Crystal record: HfTiOF5 (I4mm)

HfTiOF5 was modelled from Ti2OF5 (Imm2; itself a constructed crystal) by replacing 50% of the Ti by Hf in an ordered pattern.

r2SCAN: meta-GGA DFT (our DFT code), gave the structure
HSE06: hybrid DFT (our DFT code), relaxed for itself
PBEsol: plane-wave DFT (our DFT code), relaxed for itself

Computing times, on virtual CPUs of a shared AMD EPYC server
Method | k-points | One run
r2SCAN (our DFT code) | 9×9×9 | 3 min on 1 CPU
PBEsol (our DFT code) | 9×9×9 | 1.8 min on 1 CPU
SCAN+rVV10 (VASP) | 9×9×9 | not given
rSCAN (VASP) | 9×9×9 | not given
HSE06 (our DFT code) | 9×9×9 | 2.2 min on 16 CPUs
One run is the wall time to compute the 8-atom cell from scratch, at fixed geometry with those k-points, plus any analysis of its bands, orbitals and charges, which differs between methods.

Bulk HfTiOF5 was computed with parallel spins. At its relaxed geometry under PBEsol, the lower of two antiparallel starts ends within 15 meV per magnetic atom, so the true order is left open.

The crystal is tetragonal (I4mm). Its primitive cell in fractional coordinates:
a, b, c = 5.659, 5.659, 5.659 Å; α, β, γ = 118.99°, 91.76°, 118.99°
O 0.0074 0.0006 0.0068
F 0.4952 0.0006 0.4946
F 0.9991 0.4976 0.9985
F 0.5021 0.0006 0.9985
F 0.9991 0.0006 0.5015
F 0.5021 0.5036 0.5015
Hf 0.7636 0.0006 0.763
Ti 0.2361 0.0006 0.2356

Property | r2SCAN | HSE06 | PBEsol
Band gap (eV) | 0.83 | 3.02 | 0.00
Formation energy (eV/atom) | −3.782 | −3.741 | −3.465
Spin moment per atom (μB) | 0.12 | 0.12 | 0.12
Volume per atom (Å³) | 16.26 | 16.34 | 16.09
Bulk modulus (GPa) | n/a | n/a | 103

In r2SCAN the valence edge is mainly Ti d; the conduction edge is mainly Ti d and Hf d. PBEsol+DMFT in the program w2dynamics has no result, as its Monte Carlo chains stayed in different states.

At 0 K, r2SCAN finds a vibration that is very soft or unstable, though PBEsol finds no imaginary vibration at the zone centre. Its r2SCAN energy of mixing from Ti2OF5 and Hf2OF5 in the I4/mmm structure is −138 meV/atom.